Relaxed point defects in CuSeSr2O3Sc (P4/nmm)

Each is one defect in a periodic cell, named by the atoms that it adds and removes. Nearby atoms may have rearranged, and its site needn't be the most stable one. Unless it was free, the lattice is the bulk crystal's, which may come from another functional.

Sr in place of one O atom (Cu16O47Sc16Se16Sr33, charge -2), relaxed in r2SCAN:
128
Lattice="8.1406 8.1406 0 -8.1406 8.1406 0 0 0 15.7146" pbc="T T T"
Cu -0.862 9.171 0
Se 1.232 9.161 1.333
Se -3.002 5.058 1.405
Se 1.137 5.113 1.441
Se -3 9.16 1.39
Se 1.137 13.203 1.444
Se -2.992 13.257 1.414
Se -7.055 9.157 1.467
Se 5.521 9.15 2.307
Sr -0.943 7.165 2.835
Sr -0.94 11.151 2.843
Sr -0.858 3.199 2.878
Sr 3.252 7.195 2.937
Sr 3.245 11.12 2.937
Sr -0.85 15.121 2.903
Sr -5.104 7.179 2.958
Sr -5.096 11.134 2.951
O -3.02 7.168 4.306
O 1.138 7.171 4.295
O -3.014 11.144 4.309
O 1.13 11.144 4.313
O -0.944 5.214 4.412
O -0.943 9.152 4.399
O -0.944 13.109 4.417
O 1.005 3.08 4.534
O -5.016 5.093 4.465
O 3.132 5.073 4.453
O 3.14 9.159 4.614
O 1.014 15.234 4.556
O -2.916 3.111 4.744
Sc 1.129 5.192 4.731
O -5.056 9.16 4.684
Sc 1.095 9.155 4.747
Sc -3.004 5.168 4.787
O 5.213 7.066 4.774
Sc -2.982 9.155 4.751
Sc -2.997 13.147 4.792
Sc 1.12 13.126 4.757
Sc 5.237 9.16 5.029
Sc -7.099 9.163 5.101
O -0.928 1.014 5.537
Sr -0.881 3.57 6.357
Sr -0.902 14.755 6.409
Sr -4.926 7.13 6.53
Sr -0.96 7.223 6.495
Sr 3.058 7.237 6.533
Sr -0.964 11.087 6.493
Sr 3.064 11.08 6.523
Sr -4.913 11.186 6.517
O 0.996 5.402 6.715
O -2.827 9.151 6.74
O 0.974 12.903 6.734
O -2.947 5.425 6.757
O 0.988 9.136 6.755
O -2.936 12.862 6.756
O 4.71 9.187 7.017
Sr -0.988 1.069 7.929
O -1.254 3.489 8.791
O 6.563 6.875 8.754
O -1.008 7.152 8.948
O -0.993 11.123 8.935
O 2.877 7.167 8.981
O -4.735 7.292 8.957
O -4.765 11.045 8.953
O 2.859 11.129 8.957
Sr 0.939 5.157 9.143
Sr -3.019 5.22 9.166
Sr -2.929 9.158 9.177
Sr 0.962 9.151 9.228
Sr -3.073 13.106 9.163
Sr 1.003 13.096 9.156
Sr -6.543 9.149 9.276
Sr 4.581 9.086 9.395
O 7.107 9.173 10.528
Sc 7.038 7.13 10.648
Sc -1.078 3.068 10.707
Sc -5.035 7.127 10.925
Sc -1.037 7.115 10.947
Sc -5.038 11.183 10.928
Sc -1.038 11.198 10.925
Sc 2.959 7.061 10.993
Sc 2.977 11.234 10.96
O 0.99 3.021 11.088
O -5.102 5.116 11.103
O 3.046 5.05 11.146
O -7.158 7.157 11.057
O -1.073 13.256 11.133
O -1.072 5.072 11.232
O -1.013 9.157 11.24
O 2.901 9.154 11.239
O 5.043 11.121 11.217
O -3.038 7.117 11.347
O 0.955 7.06 11.281
O 5.039 7.203 11.271
O -5.072 9.156 11.338
O -3.036 11.195 11.335
O 0.958 11.257 11.26
Sr 0.966 1.011 12.722
Sr 0.928 4.983 12.747
Sr 0.919 13.338 12.711
Sr -3.049 5.044 12.774
Sr 5.105 5.135 12.763
Sr -3.048 9.16 12.835
Sr 0.959 9.162 12.818
Sr 4.957 9.163 12.825
Se 2.888 6.981 14.04
Se 2.881 11.337 14.018
Se 3.014 3.028 14.187
Se -5.137 7.138 14.176
Se -1.051 2.971 14.303
Se -1.074 7.098 14.276
Se 7.088 7.2 14.299
Se -1.065 11.233 14.264
Cu 3.114 5.03 15.649
Cu -5.046 5.134 15.635
Cu 4.797 7.029 15.603
Cu 1.012 7.123 15.647
Cu 3.424 9.153 15.611
Cu 5.891 9.163 15.63
Cu 1.014 11.195 15.643
Cu 4.773 11.279 15.605
Cu 1.004 3.027 15.708
Cu -0.892 5.042 15.705
Cu -7.141 7.142 15.705
Cu -3.167 7.11 15.708
Cu -5.104 9.149 15.704
Cu -3.142 11.205 15.709
Cu -0.888 13.282 15.708

Sr in place of one O atom (Cu16O47Sc16Se16Sr33, charge +3, atomic moments summing to 0.3 μB), relaxed in r2SCAN:
128
Lattice="8.1406 8.1406 0 -8.1406 8.1406 0 0 0 15.7146" pbc="T T T"
Cu -5.055 5.063 0.004
Cu -0.979 5.074 0.006
Cu 3.085 5.116 0.004
Cu -5.126 9.16 0.001
Cu -1.037 9.156 0.012
Cu 3.132 9.158 0.004
Cu -0.978 13.238 0.006
Se -3.031 5.096 1.445
Se 1.054 5.085 1.444
Se 1.067 9.158 1.423
Se -3.031 13.22 1.444
Se 1.055 13.233 1.444
Se -3.094 9.157 1.478
Se 5.186 9.159 1.491
Se 0.982 1.018 1.597
Sr -1.013 3.18 2.794
Sr -1.013 15.137 2.794
Sr 3.053 3.057 2.884
Sr -5.087 7.119 2.884
Sr -0.995 7.176 2.866
Sr 3.143 7.183 2.908
Sr -0.995 11.14 2.866
Sr 3.142 11.133 2.908
O -5.049 5.083 4.382
O 3.092 5.091 4.382
O -0.986 5.195 4.412
O -3.088 7.152 4.411
O 1.095 7.157 4.393
O -0.99 9.157 4.447
O -3.087 11.163 4.412
O 1.093 11.159 4.392
O -0.986 13.122 4.411
O -2.89 3.031 4.506
O 0.94 3.049 4.46
O 5.251 7.145 4.507
O 3.136 9.158 4.543
O 0.941 15.267 4.46
Sc -3.049 5.13 4.704
Sc 1.089 5.163 4.687
Sc -3.048 13.186 4.704
Sc 1.089 13.152 4.688
Sc 0.986 1.017 4.764
O -5.136 9.158 4.799
Sc -3.039 9.158 4.807
Sc 1.06 9.158 4.761
Sc 5.149 9.158 5.005
O -0.927 1.017 5.492
Sr -0.958 3.577 6.286
Sr -0.959 14.739 6.286
Sr -4.967 7.007 6.475
Sr -0.999 7.247 6.472
Sr 2.983 7.186 6.549
Sr -0.997 11.068 6.472
Sr 2.982 11.13 6.549
Sr -4.969 11.308 6.475
O -3.038 5.21 6.709
O 1.096 5.168 6.696
O -3.036 13.103 6.709
O 1.097 13.148 6.697
O -2.797 9.159 6.784
O 0.988 9.156 6.767
O 4.755 9.16 6.986
Sr 6.997 9.158 7.922
O -1.013 3.364 8.731
O -1.008 14.952 8.731
O -0.983 7.062 8.928
O -4.954 7.223 8.932
O -4.95 11.091 8.932
O -0.983 11.258 8.929
O 2.846 7.203 8.999
O 2.85 11.115 8.999
Sr -2.961 5.177 9.166
Sr 0.961 5.192 9.157
Sr -3.003 9.158 9.213
Sr 0.933 9.16 9.24
Sr -2.959 13.142 9.165
Sr 0.964 13.125 9.159
Sr 4.495 9.158 9.445
Sr -6.663 9.158 9.458
O 7.098 9.158 10.411
Sc -1.027 3.045 10.723
Sc 7.113 7.131 10.723
Sc -5.031 7.087 10.939
Sc -1.018 7.105 10.936
Sc -5.03 11.23 10.938
Sc -1.017 11.211 10.936
Sc 2.971 7.079 11.003
Sc 2.97 11.238 11.004
O 1.011 2.947 11.164
O -1.026 5.046 11.204
O -7.13 7.229 11.165
O 5.075 7.202 11.177
O -1.026 9.158 11.171
O 5.075 11.116 11.175
O -1.027 13.271 11.205
O 3.036 5.076 11.264
O -3.034 7.086 11.283
O 0.975 7.081 11.346
O -5.024 9.158 11.283
O 2.952 9.159 11.33
O -3.033 11.23 11.282
O 0.976 11.236 11.348
O 3.036 13.241 11.267
Sr -3.022 5.041 12.785
Sr 0.971 5.022 12.789
Sr 5.118 5.134 12.785
Sr -3.029 9.158 12.81
Sr 0.968 9.158 12.847
Sr 5.022 9.16 12.841
Sr 0.97 13.295 12.79
Sr -7.05 9.158 12.856
Se -1.021 3.008 14.237
Se 7.122 7.168 14.237
Se 3.046 3.056 14.283
Se -5.095 7.122 14.282
Se -1.031 7.102 14.269
Se 3.054 7.119 14.254
Se -1.03 11.21 14.271
Se 3.055 11.198 14.255
Cu -0.955 1.018 15.707
Cu 1.006 3.001 15.711
Cu 1.01 7.116 15.699
Cu 5.072 7.135 15.703
Cu -7.135 7.179 15.711
Cu -3.043 7.157 15.71
Cu -3.041 11.157 15.711
Cu 1.008 11.202 15.702
Cu 5.072 11.179 15.705

Sr in place of one Se atom (Cu16O48Sc16Se15Sr33, charge +2), relaxed in r2SCAN:
128
Lattice="8.1406 8.1406 0 -8.1406 8.1406 0 0 0 15.7146" pbc="T T T"
Cu 1.018 7.064 0
Cu -1.091 9.16 0.003
Cu 3.122 9.159 0.005
Cu 1.017 11.258 0.003
Se 1.025 4.97 1.429
Se -3.049 5.075 1.422
Se -3.183 9.151 1.442
Se 5.219 9.151 1.439
Se -3.049 13.218 1.423
Se 1.026 13.356 1.428
Se 1.016 9.16 1.451
Sr -7.099 9.138 2.271
Sr -1.173 3.212 2.944
Sr 3.218 3.223 2.949
Sr -4.913 6.945 2.95
Sr 6.957 6.956 2.947
Sr -1.011 7.132 2.937
Sr 3.048 7.133 2.937
Sr -1.013 11.185 2.936
Sr 3.048 11.182 2.937
O -0.934 1.014 4.247
O -7.118 7.198 4.236
O -5.168 9.155 4.228
O 1.022 2.977 4.262
O -3.055 3.058 4.519
O -1.022 5.096 4.515
O 3.06 5.1 4.524
O -3.045 7.114 4.535
O 1.017 7.098 4.517
O 5.082 7.117 4.526
O -1.048 9.16 4.522
O 3.081 9.159 4.523
O -3.049 11.202 4.53
O 1.016 11.222 4.518
O -1.025 13.22 4.525
O 3.063 13.216 4.533
Sc 1.017 5.035 4.796
Sc -3.112 9.159 4.792
Sc 1.016 9.16 4.804
Sc 5.146 9.159 4.793
Sc 1.018 13.284 4.792
Sc -3.046 5.083 4.887
Sc 5.087 5.09 4.886
Sc -7.121 9.157 4.988
Sr -0.999 7.135 6.483
Sr 3.038 7.137 6.482
Sr -1.002 11.181 6.483
Sr 3.042 11.178 6.482
Sr -1.073 3.11 6.599
Sr 3.108 3.108 6.6
Sr -5.039 7.076 6.601
Sr 7.072 7.071 6.601
O 1.01 4.925 6.769
O -3.034 5.071 6.844
O 5.085 5.091 6.844
O -3.253 9.163 6.764
O 1.013 9.162 6.774
O 5.27 9.167 6.766
O 1.013 13.413 6.765
O -7.106 9.136 6.889
O -1.009 3.047 8.939
O 3.056 3.076 8.939
O -5.061 7.091 8.94
O 3.045 7.139 8.869
O 7.104 7.119 8.939
O -1.025 7.15 8.87
O -1.016 11.182 8.87
O 3.036 11.194 8.87
Sr 1.021 5.056 9.216
Sr -3.079 9.156 9.207
Sr 1.015 9.163 9.193
Sr 5.119 9.157 9.21
Sr 1.022 13.258 9.21
Sr 1.012 1.026 9.299
Sr -3.058 5.096 9.258
Sr 5.087 5.092 9.259
Sc -1.022 3.06 10.92
Sc 3.057 3.062 10.92
Sc -5.081 7.118 10.921
Sc -1.015 7.134 10.855
Sc 3.046 7.134 10.855
Sc 7.116 7.119 10.92
Sc -1.014 11.191 10.856
Sc 3.045 11.191 10.855
O -1.019 1.019 11.22
O 1.018 3.056 11.224
O -1.019 5.1 11.196
O 3.052 5.101 11.204
O -7.123 7.123 11.21
O -3.045 7.124 11.215
O 1.015 7.128 11.188
O 5.078 7.125 11.206
O -5.088 9.16 11.208
O -1.021 9.162 11.197
O 3.051 9.162 11.194
O -3.046 11.198 11.205
O 1.015 11.197 11.19
O 5.08 11.196 11.197
O -1.02 13.223 11.205
O 3.053 13.221 11.213
Sr 1.014 9.162 12.744
Sr 1.017 1.018 12.771
Sr -3.053 5.088 12.765
Sr 1.016 5.106 12.753
Sr 5.087 5.091 12.765
Sr -3.042 9.162 12.753
Sr 5.075 9.161 12.753
Sr 1.015 13.218 12.755
Se -1.041 3.083 14.241
Se 3.076 3.084 14.237
Se -5.061 7.096 14.236
Se -1.002 7.139 14.246
Se 3.038 7.142 14.242
Se 7.094 7.096 14.239
Se -1.001 11.186 14.247
Se 3.032 11.178 14.242
Cu -0.746 1.019 15.635
Cu 1.018 2.814 15.632
Cu -7.123 7.355 15.621
Cu -5.346 9.161 15.622
Cu -0.993 5.144 15.712
Cu 3.045 5.149 15.711
Cu -3.005 7.135 15.698
Cu 5.033 7.136 15.701
Cu -3.008 11.147 15.683
Cu 5.034 11.145 15.683
Cu -0.99 13.185 15.708
Cu 3.047 13.173 15.708

Sr in place of one Se atom (Cu16O48Sc16Se15Sr33, charge +4), relaxed in r2SCAN:
128
Lattice="8.1406 8.1406 0 -8.1406 8.1406 0 0 0 15.7146" pbc="T T T"
Cu -1.076 5.217 0.025
Cu 3.111 5.215 0.027
Cu 1.018 6.983 0.008
Cu -1.174 9.16 0.022
Cu 3.2 9.158 0.025
Cu 1.018 11.32 0.007
Cu -1.071 13.097 0.045
Cu 3.104 13.091 0.045
Sr -7.12 9.157 0.343
Se 1.017 9.158 1.387
Se -3.051 5.087 1.495
Se 5.086 5.088 1.498
Se 1.02 5.13 1.667
Se -3.007 9.161 1.678
Se 5.042 9.159 1.673
Se 1.016 13.189 1.662
Sr -1.109 3.144 3.038
Sr 3.145 3.145 3.039
Sr -4.996 7.034 3.037
Sr 7.031 7.034 3.036
Sr -0.997 7.143 3.039
Sr 3.031 7.143 3.039
Sr -0.998 11.174 3.039
Sr 3.033 11.173 3.038
O -0.994 1.019 4.34
O 1.018 3.029 4.335
O -7.123 7.148 4.339
O -5.111 9.16 4.336
O 5.084 7.119 4.549
O -1.023 13.226 4.548
O -3.056 3.059 4.558
O -5.083 5.085 4.552
O -1.023 5.092 4.551
O 3.058 5.091 4.56
O -3.049 7.118 4.552
O 1.017 7.112 4.586
O -1.03 9.158 4.582
O 3.064 9.159 4.576
O -3.051 11.2 4.564
O 1.018 11.206 4.576
Sc 1.018 1.019 4.815
Sc -3.053 5.089 4.903
Sc 1.017 5.058 4.856
Sc 5.089 5.091 4.904
Sc -3.083 9.158 4.857
Sc 1.018 9.16 4.906
Sc 5.117 9.159 4.854
Sc 1.017 13.259 4.853
Sr -1.03 7.12 6.528
Sr 3.068 7.123 6.528
Sr -1.022 11.202 6.527
Sr 3.061 11.2 6.527
Sr -1.028 3.065 6.557
Sr 3.058 3.062 6.557
Sr -5.077 7.112 6.556
Sr 7.11 7.109 6.556
O 1.029 1.031 6.773
O 1.003 4.933 6.815
O -3.197 9.144 6.816
O 5.208 9.147 6.816
O 1.009 13.358 6.814
O -3.046 5.099 6.856
O 5.106 5.11 6.856
O 1.027 9.173 6.859
O -1.037 3.038 8.923
O -5.101 7.112 8.922
O -1.026 7.102 8.914
O 3.056 7.082 8.914
O 7.139 7.139 8.922
O -5.065 11.206 8.922
O -1.055 11.207 8.913
O 3.084 11.227 8.913
Sr -3.055 5.085 9.224
Sr 1.025 5.087 9.191
Sr 5.083 5.083 9.224
Sr -7.129 9.151 9.162
Sr -3.059 9.166 9.191
Sr 1.015 9.155 9.236
Sr 5.11 9.168 9.193
Sr 1.026 13.246 9.192
Sc -1.024 3.06 10.878
Sc 3.062 3.061 10.878
Sc -5.081 7.116 10.878
Sc -1.021 7.118 10.878
Sc 3.057 7.117 10.878
Sc 7.118 7.117 10.878
Sc -1.023 11.198 10.877
Sc 3.059 11.199 10.877
O 1.019 3.061 11.213
O 1.018 7.127 11.213
O 5.093 7.118 11.249
O -5.078 9.159 11.215
O -1.013 9.158 11.21
O 3.049 9.158 11.2
O 7.115 9.159 11.226
O 1.018 11.189 11.202
O -1.023 13.233 11.25
O 1.018 15.257 11.226
O -3.049 3.058 11.26
O -5.082 5.092 11.258
O -1.023 5.083 11.253
O 3.059 5.084 11.262
O -3.056 7.118 11.252
O -3.056 11.199 11.262
Sr 1.02 1.019 12.576
Sr 1.017 5.127 12.672
Sr -3.013 9.158 12.672
Sr 5.046 9.158 12.671
Sr 1.018 13.187 12.67
Sr -3.052 5.088 12.755
Sr 5.089 5.089 12.755
Sr 1.018 9.159 12.75
Se -1.003 7.143 14.243
Se 3.039 7.14 14.241
Se -1.003 11.181 14.243
Se 3.038 11.177 14.241
Se -0.949 2.984 14.398
Se -5.152 7.191 14.397
Se 7.19 7.19 14.401
Se -5.156 11.122 14.403
Cu 1.016 3.873 15.483
Cu -4.263 9.157 15.5
Cu 6.303 9.158 15.496
Cu 1.019 14.445 15.475
Cu -2.94 7.043 15.709
Cu 4.973 7.046 15.709
Cu -2.941 11.273 15.709
Cu 4.972 11.266 15.71

Sr in place of one Se atom (Cu16O48Sc16Se15Sr33, charge -2), loosely relaxed in r2SCAN:
128
Lattice="8.1406 8.1406 0 -8.1406 8.1406 0 0 0 15.7146" pbc="T T T"
Cu 1.017 7.162 0.001
Cu -0.937 9.16 0.007
Cu 2.969 9.162 0.006
Cu 1.018 11.126 0
Cu 1.007 2.782 0.222
Cu -0.808 0.991 0.334
Cu -7.133 7.368 0.32
Cu -5.305 9.134 0.311
Se -3.049 5.088 1.375
Se 5.087 5.09 1.373
Se 1.017 5.185 1.546
Se -2.949 9.162 1.479
Se 4.976 9.157 1.477
Se 1.019 13.1 1.529
Se 1.016 9.146 1.598
Sr 1.031 1.074 2.407
Sr -1.166 3.186 2.895
Sr -4.962 6.986 2.892
Sr -1.022 7.125 2.922
Sr 3.057 7.124 2.923
Sr -1.019 11.189 2.921
Sr 3.054 11.188 2.922
Sr -4.939 11.334 2.895
Sr -1.144 15.131 2.892
O -0.958 1.02 4.363
O 1.018 2.993 4.377
O -7.123 7.182 4.362
O -5.148 9.162 4.367
O -1.028 5.095 4.547
O 3.063 5.095 4.546
O -3.046 7.116 4.539
O 5.08 7.116 4.542
O -3.043 11.202 4.537
O 5.077 11.201 4.54
O -1.024 13.219 4.549
O 3.06 13.218 4.545
O 1.018 7.101 4.593
O -1.041 9.158 4.589
O 3.076 9.157 4.595
O 1.018 11.213 4.595
Sc 1.017 5.039 4.8
Sc -3.104 9.157 4.803
Sc 1.017 9.157 4.804
Sc 5.14 9.157 4.806
Sc 1.018 13.276 4.801
Sc -3.055 5.09 4.876
Sc 5.091 5.09 4.877
Sc -7.125 9.151 5.038
Sr 3.02 7.149 6.465
Sr -0.985 7.152 6.465
Sr -0.986 11.164 6.465
Sr 3.021 11.168 6.465
Sr -1.061 3.098 6.569
Sr 3.098 3.1 6.567
Sr -5.042 7.076 6.573
Sr 7.08 7.079 6.574
O 1.018 4.931 6.785
O -3.058 5.089 6.847
O 5.087 5.085 6.847
O -3.222 9.16 6.784
O 1.011 9.155 6.779
O 5.266 9.163 6.785
O 1.023 13.393 6.786
O -7.131 9.14 6.938
O -1.029 3.064 8.926
O -5.075 7.118 8.929
O 7.108 7.107 8.929
O -0.957 7.196 8.852
O 2.996 7.201 8.852
O -0.952 11.128 8.854
O 2.987 11.121 8.854
O -5.079 11.194 8.925
Sr 1.017 5.026 9.222
Sr -3.114 9.161 9.218
Sr 1.018 9.16 9.162
Sr 5.148 9.161 9.219
Sr 1.018 13.291 9.222
Sr -3.052 5.089 9.267
Sr 5.091 5.09 9.268
Sr 1.021 1.02 9.354
Sc -0.998 7.148 10.835
Sc 3.034 7.148 10.835
Sc -0.997 11.173 10.838
Sc 3.033 11.172 10.838
Sc -1.023 3.061 10.936
Sc 3.06 3.061 10.936
Sc -5.081 7.119 10.938
Sc 7.118 7.118 10.938
O -1.016 5.118 11.107
O 3.052 5.117 11.104
O -3.027 7.127 11.12
O 5.063 7.127 11.123
O -3.026 11.193 11.115
O 5.063 11.193 11.117
O -1.015 13.203 11.118
O 3.052 13.204 11.113
O 1.018 3.063 11.173
O 1.018 7.136 11.216
O -5.081 9.16 11.185
O -1.011 9.16 11.228
O 3.047 9.16 11.23
O 7.118 9.16 11.181
O 1.018 11.185 11.22
O 1.018 15.257 11.174
Sr -3.053 5.092 12.745
Sr 5.091 5.092 12.746
Sr 1.018 5.123 12.759
Sr -3.026 9.16 12.771
Sr 1.018 9.16 12.784
Sr 5.063 9.16 12.771
Sr 1.019 13.198 12.767
Sr 1.019 1.019 12.935
Se -1.058 3.12 14.011
Se 3.098 3.12 14.014
Se -5.043 7.07 14.026
Se -1.057 15.209 14.026
Se -1.024 7.11 14.292
Se 3.059 7.112 14.291
Se -1.026 11.206 14.293
Se 3.063 11.209 14.29
Cu -2.873 2.971 15.649
Cu 5.25 7.21 15.641
Cu -3.23 11.111 15.65
Cu -0.891 4.915 15.7
Cu 2.925 4.916 15.7
Cu -5.197 5.263 15.702
Cu -3.217 7.208 15.65
Cu -0.901 13.4 15.7

Sr in place of one Se atom (Cu16O48Sc16Se15Sr33, charge +1, atomic moments summing to 0.5 μB), loosely relaxed in r2SCAN:
128
Lattice="8.1406 8.1406 0 -8.1406 8.1406 0 0 0 15.7146" pbc="T T T"
Cu -0.766 1.016 0.024
Cu 1.02 7.071 0
Cu -5.336 9.165 0.01
Cu -1.051 9.161 0
Cu 3.07 9.16 0.003
Cu 1.018 11.251 -0.001
Se 1.022 4.985 1.431
Se -3.046 5.082 1.407
Se -3.046 13.224 1.408
Se 1.022 13.347 1.423
Se -3.048 9.155 1.469
Se 1.012 9.162 1.463
Se 5.066 9.154 1.469
Sr -7.09 9.127 2.285
Sr -1.183 3.177 2.916
Sr -4.902 6.974 2.928
Sr 6.946 6.991 2.922
Sr -1.005 7.126 2.933
Sr 3.039 7.13 2.933
Sr -1.006 11.191 2.931
Sr 3.039 11.188 2.932
Sr -4.915 11.334 2.923
O -7.118 7.203 4.243
O -0.954 1.014 4.3
O 1.022 2.969 4.261
O -5.149 9.155 4.282
O -5.078 5.09 4.528
O -1.023 5.081 4.511
O 3.06 5.085 4.521
O -3.034 7.113 4.538
O 1.017 7.092 4.529
O 5.069 7.117 4.531
O -1.04 9.159 4.55
O -3.038 11.202 4.527
O 1.015 11.227 4.533
O 5.073 11.199 4.518
O -1.025 13.235 4.519
O 3.071 9.16 4.552
Sc 1.017 5.022 4.79
Sc -3.1 9.158 4.802
Sc 1.015 9.159 4.813
Sc 5.133 9.16 4.802
Sc 1.017 13.297 4.791
Sc -3.047 5.082 4.882
Sc 5.089 5.09 4.882
Sc -7.123 9.156 4.996
Sr -0.991 7.131 6.479
Sr 3.031 7.132 6.478
Sr -1.001 11.183 6.477
Sr 3.041 11.182 6.477
Sr -1.08 3.099 6.59
Sr -5.044 7.084 6.591
Sr 7.074 7.084 6.591
Sr -5.029 11.24 6.591
O 1.004 4.917 6.768
O -3.028 5.068 6.844
O 5.091 5.089 6.844
O -3.245 9.163 6.777
O 1.018 9.159 6.783
O 5.251 9.168 6.779
O 1.007 13.416 6.768
O -7.101 9.134 6.899
O -0.997 3.045 8.936
O 3.044 3.078 8.936
O -5.061 7.086 8.938
O -1.02 7.15 8.866
O 3.044 7.138 8.865
O 7.104 7.12 8.938
O -1.001 11.181 8.864
O 3.026 11.195 8.865
Sr 1.027 5.049 9.215
Sr -3.072 9.157 9.216
Sr 1.012 9.16 9.194
Sr 5.125 9.157 9.22
Sr 1.028 13.266 9.214
Sr 1.007 1.027 9.311
Sr -3.064 5.096 9.262
Sr 5.083 5.09 9.262
Sc -1.022 3.058 10.922
Sc 3.058 3.061 10.924
Sc -5.081 7.118 10.925
Sc -1.01 7.133 10.852
Sc 3.044 7.132 10.852
Sc 7.117 7.12 10.924
Sc -1.01 11.189 10.85
Sc 3.044 11.19 10.851
O -1.018 1.019 11.217
O 1.018 3.055 11.224
O -1.016 5.099 11.183
O 3.05 5.102 11.194
O -7.122 7.124 11.212
O -3.041 7.123 11.193
O 1.017 7.128 11.185
O 5.076 7.125 11.188
O -5.086 9.159 11.198
O -1.017 9.161 11.194
O 3.051 9.162 11.186
O -3.042 11.196 11.182
O 1.017 11.195 11.188
O 5.078 11.196 11.179
O -1.017 13.22 11.19
O 3.053 13.219 11.204
Sr 1.018 9.161 12.745
Sr 1.019 1.022 12.808
Sr -3.049 5.087 12.764
Sr 1.017 5.101 12.759
Sr 5.088 5.089 12.762
Sr -3.04 9.162 12.755
Sr 5.074 9.161 12.757
Sr 1.017 13.219 12.757
Se -1.051 3.071 14.22
Se -5.044 7.108 14.206
Se -0.997 7.139 14.234
Se 3.037 7.133 14.233
Se 7.081 7.105 14.209
Se -5.053 11.221 14.21
Se -0.999 11.185 14.234
Se 3.033 11.187 14.234
Cu -7.124 7.343 15.639
Cu 1.018 2.824 15.713
Cu -0.99 5.127 15.68
Cu 3.041 5.126 15.692
Cu -3.024 7.165 15.675
Cu 5.057 7.166 15.68
Cu -3.033 11.133 15.665
Cu 5.056 11.131 15.672
Cu -0.992 13.2 15.675
Cu 3.043 13.199 15.684

Sr in place of one Se atom (Cu16O48Sc16Se15Sr33, charge +3, atomic moments summing to 0.3 μB), relaxed in r2SCAN:
128
Lattice="8.1406 8.1406 0 -8.1406 8.1406 0 0 0 15.7146" pbc="T T T"
Cu -1.083 5.205 0.04
Cu 3.12 5.206 0.042
Cu -2.948 7.035 -0.001
Cu 1.017 6.987 0.003
Cu 4.98 7.041 0
Cu -1.182 9.16 0.014
Cu 3.193 9.158 0.018
Cu -2.945 11.283 0
Cu 1.018 11.297 0.004
Cu 4.977 11.273 0
Cu -1.077 13.108 0.053
Cu 3.109 13.102 0.054
Sr -7.116 9.162 0.283
Se 1.012 9.152 1.38
Se -3.053 5.086 1.515
Se 5.088 5.09 1.519
Se 1.017 13.178 1.644
Se 1.021 5.129 1.651
Se -3.016 9.163 1.663
Se 5.048 9.159 1.655
Sr -1.058 3.092 3.043
Sr 3.094 3.095 3.045
Sr -5.052 7.083 3.042
Sr -1.003 7.141 3.03
Sr 3.037 7.141 3.03
Sr 7.088 7.087 3.042
Sr -1.005 11.175 3.03
Sr 3.038 11.175 3.029
O -1.017 1.019 4.481
O 1.018 3.054 4.465
O -1.021 5.093 4.542
O -7.123 7.123 4.488
O -3.051 7.121 4.543
O 5.085 7.122 4.538
O -5.089 9.159 4.464
O 1.016 11.194 4.549
O -1.019 13.225 4.536
O -3.056 3.055 4.559
O 3.055 5.093 4.557
O 1.016 7.123 4.571
O -1.02 9.158 4.57
O 3.054 9.158 4.555
O -3.051 11.197 4.566
O 3.054 13.224 4.55
Sc 1.018 1.02 4.819
Sc -3.053 5.089 4.885
Sc 1.016 5.08 4.874
Sc 5.09 5.092 4.886
Sc -3.063 9.157 4.874
Sc 1.018 9.16 4.9
Sc 5.096 9.158 4.873
Sc 1.016 13.234 4.872
Sr 3.036 3.044 6.533
Sr -1.004 3.053 6.533
Sr -5.088 7.13 6.533
Sr -1.036 7.116 6.53
Sr 3.074 7.125 6.531
Sr 7.12 7.122 6.535
Sr -1.016 11.206 6.532
Sr 3.054 11.197 6.531
O 1.042 1.044 6.796
O 0.994 5.003 6.836
O -3.036 5.11 6.845
O 5.12 5.125 6.846
O -3.13 9.131 6.837
O 5.116 9.132 6.837
O 0.994 13.259 6.835
O 1.039 9.187 6.859
O -1.046 3.022 8.917
O -5.122 7.107 8.918
O -1.012 7.112 8.918
O 3.043 7.075 8.918
O -5.056 11.212 8.916
O -1.068 11.198 8.919
O 3.098 11.236 8.919
O -0.98 15.296 8.92
Sr 1.006 1.004 9.163
Sr -3.06 5.08 9.211
Sr 1.031 5.102 9.195
Sr 5.078 5.077 9.21
Sr 1.01 9.149 9.233
Sr -3.046 9.172 9.195
Sr 5.107 9.172 9.197
Sr 1.031 13.242 9.196
Sc -1.023 3.057 10.873
Sc 3.061 3.061 10.872
Sc -5.084 7.117 10.874
Sc -1.02 7.119 10.879
Sc 3.057 7.116 10.879
Sc 7.122 7.121 10.876
Sc -1.023 11.198 10.879
Sc 3.06 11.201 10.879
O 1.019 3.061 11.209
O -1.021 5.083 11.237
O -3.057 7.119 11.234
O 1.018 7.13 11.217
O 5.093 7.12 11.233
O -5.078 9.159 11.211
O -1.01 9.158 11.212
O 3.047 9.159 11.195
O 7.115 9.16 11.238
O 1.018 11.188 11.195
O -1.02 13.234 11.235
O 1.019 15.256 11.241
O -3.048 3.058 11.256
O -5.083 5.093 11.254
O 3.058 5.084 11.256
O -3.056 11.199 11.257
Sr 1.022 1.022 12.587
Sr 1.016 5.127 12.67
Sr -3.011 9.156 12.668
Sr 5.044 9.157 12.67
Sr 1.017 13.186 12.672
Sr -3.052 5.089 12.752
Sr 5.091 5.09 12.752
Sr 1.019 9.16 12.757
Se -1.007 7.136 14.238
Se 3.042 7.133 14.236
Se -1.006 11.187 14.236
Se 3.041 11.183 14.236
Se -0.968 3.006 14.365
Se 3.009 3.008 14.363
Se -5.133 7.172 14.368
Se 7.171 7.169 14.367
Cu 1.019 3.882 15.444
Cu -4.246 9.161 15.449
Cu 1.019 14.44 15.446
Cu 6.293 9.158 15.451
